Relaxed point defects in AgLuS2 (P3m1)

Each is one defect in a periodic cell, named by the atoms that it adds and removes. Nearby atoms may have rearranged, and its site needn't be the most stable one. Unless it was free, the lattice is the bulk crystal's, which may come from another functional.

P in place of one S atom (Ag12Lu12PS23, charge -1), loosely relaxed in r2SCAN:
48
Lattice="7.8594 0 -6.7055 -3.9297 6.8065 -6.7055 3.9297 6.8065 6.7055" pbc="T T T"
S 5.887 3.428 -9.155
S 3.92 6.803 -9.175
S 5.901 10.215 -9.173
S 0.03 6.789 -9.135
Ag 1.983 3.395 -6.707
Ag 5.918 3.409 -6.708
Ag 3.955 6.786 -6.733
Ag -0.167 6.904 -6.676
Ag 1.935 10.186 -6.71
Ag 5.855 10.205 -6.73
P -1.961 7.939 -5.382
S 2.014 7.93 -5.353
S 7.828 11.312 -5.351
S 5.849 1.132 -5.34
S 0.03 4.503 -5.337
S 3.94 4.532 -5.322
S 7.85 4.589 -5.349
S 5.894 7.942 -5.32
S 3.917 11.343 -5.328
Lu 7.901 2.254 -3.885
Lu -1.971 5.713 -3.884
Lu -0.033 9.051 -3.885
Lu 3.937 2.266 -3.773
Lu 1.959 5.681 -3.817
Lu 5.902 5.662 -3.8
Lu 3.917 9.079 -3.805
Lu 7.865 9.087 -3.804
Lu 5.9 12.477 -3.824
S 5.923 3.395 -2.452
S 0.007 6.801 -2.466
S 1.948 10.188 -2.453
S 1.968 3.437 -2.432
S 3.932 6.808 -2.448
S 7.861 6.807 -2.445
S 5.899 10.211 -2.446
Ag 0.145 0.126 0.037
Ag 1.945 3.211 0.031
Ag -0.002 6.847 -0.025
Ag 3.924 6.845 -0.003
Ag 7.829 6.807 0
Ag 1.959 10.256 -0.005
S 3.949 4.584 1.365
S 5.894 7.943 1.405
S 1.968 7.958 1.377
Lu 1.964 5.67 2.888
Lu 5.892 5.665 2.93
Lu 3.925 9.078 2.933
S 3.91 6.788 4.273

P in place of one S atom (Ag12Lu12PS23, charge +1, atomic moments summing to 1.4 μB), loosely relaxed in r2SCAN:
48
Lattice="7.8594 0 -6.7055 -3.9297 6.8065 -6.7055 3.9297 6.8065 6.7055" pbc="T T T"
S 5.892 3.397 -9.152
S 3.975 6.818 -9.192
S 5.901 10.203 -9.168
S 0.005 6.812 -9.121
Ag 5.887 3.383 -6.693
Ag -3.831 6.824 -6.686
Ag 3.929 6.82 -6.731
Ag 7.841 6.826 -6.726
Ag 1.977 10.209 -6.695
Ag 5.886 10.204 -6.711
Ag -0.159 6.874 -6.637
P -2.017 7.943 -5.484
S 5.907 1.124 -5.353
S 7.848 4.576 -5.358
S 1.954 7.928 -5.37
S 5.889 7.95 -5.356
S 7.854 11.354 -5.366
S 0.037 4.511 -5.348
S 3.928 4.546 -5.336
S 3.931 11.354 -5.342
Lu 3.925 2.28 -3.804
Lu 7.826 2.317 -3.798
Lu -1.94 5.619 -3.831
Lu 1.964 5.67 -3.795
Lu 5.885 5.69 -3.804
Lu 0.028 9.104 -3.808
Lu 3.932 9.074 -3.823
Lu 7.853 9.065 -3.814
Lu 5.894 12.479 -3.794
S -0.025 6.826 -2.475
S 5.89 10.208 -2.457
S 1.964 3.395 -2.411
S 5.875 3.421 -2.444
S 3.919 6.817 -2.444
S 7.855 6.817 -2.443
S 1.965 10.211 -2.448
Ag 3.953 6.828 0.008
Ag 7.856 6.814 0.005
Ag 1.992 10.213 0.009
Ag 5.933 10.18 -0.013
Ag 1.986 3.299 0.068
S 3.92 4.549 1.345
S 1.964 7.942 1.361
S 5.905 7.939 1.379
Lu 1.94 5.679 2.898
Lu 5.907 5.68 2.897
Lu 3.926 9.076 2.89
S 3.927 6.805 4.269

P in place of one S atom (Ag12Lu12PS23, charge +3), loosely relaxed in r2SCAN:
48
Lattice="7.8594 0 -6.7055 -3.9297 6.8065 -6.7055 3.9297 6.8065 6.7055" pbc="T T T"
S 5.901 3.576 -9.191
S -0.001 6.769 -9.207
S 5.682 9.656 -8.953
P 5.278 7.536 -8.76
Ag 5.981 3.303 -6.764
Ag 0.085 6.833 -6.776
Ag 2.087 3.332 -6.666
Ag 4.148 6.836 -6.698
Ag 7.879 6.886 -6.54
Ag 5.827 10.207 -6.541
S -1.925 7.967 -5.517
S 5.878 1.054 -5.39
S 0.046 4.543 -5.419
S 4.024 4.563 -5.41
S 3.775 11.242 -5.371
S 7.857 4.571 -5.35
S 1.977 7.905 -5.303
S 7.782 11.366 -5.318
S 5.915 7.967 -5.121
Lu -1.94 5.631 -4.16
Lu 7.813 2.293 -4.14
Lu 2.101 5.569 -4.005
Lu 5.652 12.364 -4.015
Lu -0.006 9.051 -3.911
Lu 3.932 2.225 -3.838
Lu 5.904 5.667 -3.659
Lu 3.887 9.026 -3.656
Lu 7.823 9.127 -3.641
S 5.972 3.266 -2.505
S 1.985 3.437 -2.51
S 3.821 6.718 -2.391
S 7.928 6.774 -2.385
S 1.827 10.17 -2.433
S 5.843 10.335 -2.392
S -0.516 6.874 -2.261
Ag 5.614 3.253 -0.083
Ag 1.956 3.474 -0.086
Ag 7.755 6.721 0.049
Ag 1.936 10.355 -0.015
Ag 3.882 6.813 0.054
S 3.842 4.511 1.418
S 5.855 7.924 1.375
S 1.941 8.047 1.359
Lu 1.936 5.873 2.739
Lu 5.811 5.663 2.921
Lu 3.921 9.11 2.922
S 3.853 6.805 4.236
Ag 3.944 6.811 6.663

P in place of one S atom (Ag12Lu12PS23, atomic moments summing to 0.7 μB), loosely relaxed in r2SCAN:
48
Lattice="7.8594 0 -6.7055 -3.9297 6.8065 -6.7055 3.9297 6.8065 6.7055" pbc="T T T"
S 5.917 3.414 -9.174
S 3.982 6.795 -9.169
S 0.029 6.798 -9.12
S 5.909 10.206 -9.098
Ag 5.909 3.29 -6.726
Ag -3.456 6.766 -6.714
Ag -0.346 6.765 -6.684
Ag 3.879 6.789 -6.711
Ag 7.828 6.772 -6.725
Ag 5.881 10.215 -6.655
S 0.052 4.519 -5.355
S 5.913 7.922 -5.356
S 1.986 7.951 -5.359
P -1.927 8.053 -5.352
S 7.873 11.349 -5.363
S 5.901 1.136 -5.3
S 3.948 4.525 -5.338
S 7.861 4.565 -5.304
S 3.933 11.362 -5.333
Lu 3.945 9.066 -3.861
Lu 3.96 2.262 -3.78
Lu -1.94 5.661 -3.844
Lu 1.98 5.707 -3.842
Lu 5.908 5.662 -3.795
Lu 0.056 9.127 -3.781
Lu 7.874 9.072 -3.839
Lu 5.904 12.489 -3.811
Lu 7.851 2.29 -3.749
S 0.01 6.796 -2.465
S 3.946 6.793 -2.465
S 7.871 6.821 -2.457
S 5.924 10.208 -2.475
S 1.992 3.434 -2.444
S 5.888 3.424 -2.407
S 2.044 10.218 -2.41
Ag 1.149 2.947 -0.208
Ag 3.964 7.555 -0.17
Ag 5.768 3.48 0.045
Ag 7.939 6.837 -0.014
Ag 2.039 10.148 0.034
Ag 5.892 10.124 -0.031
S 3.915 4.563 1.413
S 1.974 7.905 1.386
S 5.937 7.921 1.394
Lu 2.002 5.636 2.93
Lu 5.874 5.652 2.899
Lu 3.959 9.073 2.883
S 3.924 6.824 4.301

P in place of one S atom (Ag12Lu12PS23, charge +2, atomic moments summing to 0.6 μB), loosely relaxed in r2SCAN:
48
Lattice="7.8594 0 -6.7055 -3.9297 6.8065 -6.7055 3.9297 6.8065 6.7055" pbc="T T T"
S 6 3.28 -9.156
S 4.112 6.834 -9.179
S 0.208 6.853 -8.988
S 5.998 10.218 -9.042
Ag 5.626 3.208 -6.736
Ag 3.934 6.849 -6.712
Ag 7.86 6.778 -6.687
Ag 5.89 10.316 -6.597
Ag -0.313 7.147 -6.5
S 3.947 4.523 -5.351
S 0.027 4.604 -5.407
S 5.927 7.949 -5.354
S 6.05 1.121 -5.269
S 7.753 4.597 -5.264
S 2.022 7.948 -5.293
S 3.931 11.383 -5.292
S 7.972 11.355 -5.319
Lu 2.009 5.664 -3.869
Lu 7.893 9.012 -3.864
Lu 4.047 2.283 -3.774
Lu 4.007 9.063 -3.836
Lu 7.911 2.37 -3.69
Lu -1.875 5.499 -3.733
Lu 5.864 5.676 -3.739
Lu 6.033 12.46 -3.729
Lu 0.181 9.02 -3.539
S 2.005 3.35 -2.531
S 7.912 6.776 -2.462
S 0.034 6.703 -2.422
S 3.901 6.806 -2.435
S 5.998 10.166 -2.435
S 2.096 10.261 -2.388
S 5.936 3.427 -2.343
Ag 0.637 3.349 -0.547
Ag 11.067 6.312 -0.285
Ag 4.068 7.65 -0.179
Ag 8.098 6.808 -0.035
Ag 5.839 10.156 0.015
Ag 5.768 3.487 0.141
Ag 2.099 10.092 0.053
P 2.176 2.061 1.032
S 3.374 3.857 1.141
S 2.02 7.84 1.328
S 6.048 7.844 1.374
Lu 4.017 9.011 2.774
Lu 1.972 5.609 2.876
Lu 6.193 5.763 3.108
S 4.005 6.741 4.15
